Relaxed crystal structures

Ga2SnTe3 (R3m), relaxed in r2SCAN+rVV10:
{"group": "R3m", "cell": {"a": 4.1, "c": 40.24}, "sites": [["Sn", "3a", 0, 0, 0], ["Te", "3a", 0, 0, 0.7087], ["Te", "3a", 0, 0, 0.1277], ["Ga", "3a", 0, 0, 0.8252], ["Ga", "3a", 0, 0, 0.8855], ["Te", "3a", 0, 0, 0.25]]}

Ga2SnTe3 (R3m), relaxed in r2SCAN:
{"group": "R3m", "cell": {"a": 4.12, "c": 42.127}, "sites": [["Sn", "3a", 0, 0, 0], ["Te", "3a", 0, 0, 0.7067], ["Te", "3a", 0, 0, 0.1287], ["Ga", "3a", 0, 0, 0.8248], ["Ga", "3a", 0, 0, 0.8827], ["Te", "3a", 0, 0, 0.2456]]}

Ga4SnTeSe4 (R3m), relaxed in r2SCAN+rVV10:
{"group": "R3m", "cell": {"a": 3.829, "c": 64.048}, "sites": [["Sn", "3a", 0, 0, 0], ["Te", "3a", 0, 0, 0.6946], ["Se", "3a", 0, 0, 0.4147], ["Ga", "3a", 0, 0, 0.0989], ["Ga", "3a", 0, 0, 0.1369], ["Se", "3a", 0, 0, 0.4879], ["Se", "3a", 0, 0, 0.2052], ["Ga", "3a", 0, 0, 0.8894], ["Ga", "3a", 0, 0, 0.9274], ["Se", "3a", 0, 0, 0.2783]]}

In4SnTeS4 (R3m), relaxed in r2SCAN+rVV10:
{"group": "R3m", "cell": {"a": 3.928, "c": 63.946}, "sites": [["Sn", "3a", 0, 0, 0], ["Te", "3a", 0, 0, 0.6941], ["S", "3a", 0, 0, 0.411], ["In", "3a", 0, 0, 0.0955], ["In", "3a", 0, 0, 0.1392], ["S", "3a", 0, 0, 0.4903], ["S", "3a", 0, 0, 0.2032], ["In", "3a", 0, 0, 0.8875], ["In", "3a", 0, 0, 0.9312], ["S", "3a", 0, 0, 0.2825]]}

In4SnTeSe4 (R3m), relaxed in r2SCAN+rVV10:
{"group": "R3m", "cell": {"a": 4.053, "c": 65.17}, "sites": [["Sn", "3a", 0, 0, 0], ["Te", "3a", 0, 0, 0.6928], ["Se", "3a", 0, 0, 0.4087], ["In", "3a", 0, 0, 0.0945], ["In", "3a", 0, 0, 0.1373], ["Se", "3a", 0, 0, 0.4899], ["Se", "3a", 0, 0, 0.2036], ["In", "3a", 0, 0, 0.8894], ["In", "3a", 0, 0, 0.9322], ["Se", "3a", 0, 0, 0.2848]]}

Ga4SnTe4Se (R3m), relaxed in r2SCAN+rVV10:
{"group": "R3m", "cell": {"a": 4.03, "c": 65.002}, "sites": [["Sn", "3a", 0, 0, 0], ["Te", "3a", 0, 0, 0.693], ["Se", "3a", 0, 0, 0.4095], ["Ga", "3a", 0, 0, 0.092], ["Ga", "3a", 0, 0, 0.1295], ["Te", "3a", 0, 0, 0.4824], ["Te", "3a", 0, 0, 0.2033], ["Ga", "3a", 0, 0, 0.8895], ["Ga", "3a", 0, 0, 0.9268], ["Te", "3a", 0, 0, 0.2798]]}

Ga2SnGe2Te3 (R3m), relaxed in r2SCAN+rVV10:
{"group": "R3m", "cell": {"a": 4.076, "c": 49.75}, "sites": [["Sn", "3a", 0, 0, 0], ["Te", "3a", 0, 0, 0.7008], ["Te", "3a", 0, 0, 0.1024], ["Ga", "3a", 0, 0, 0.4607], ["Ge", "3a", 0, 0, 0.5095], ["Ge", "3a", 0, 0, 0.8586], ["Ga", "3a", 0, 0, 0.9074], ["Te", "3a", 0, 0, 0.266]]}

Ga2SnSi2Te3 (R3m), relaxed in r2SCAN+rVV10:
{"group": "R3m", "cell": {"a": 4.018, "c": 49.899}, "sites": [["Sn", "3a", 0, 0, 0], ["Te", "3a", 0, 0, 0.7012], ["Te", "3a", 0, 0, 0.1033], ["Ga", "3a", 0, 0, 0.4621], ["Si", "3a", 0, 0, 0.5101], ["Si", "3a", 0, 0, 0.8576], ["Ga", "3a", 0, 0, 0.9055], ["Te", "3a", 0, 0, 0.2645]]}
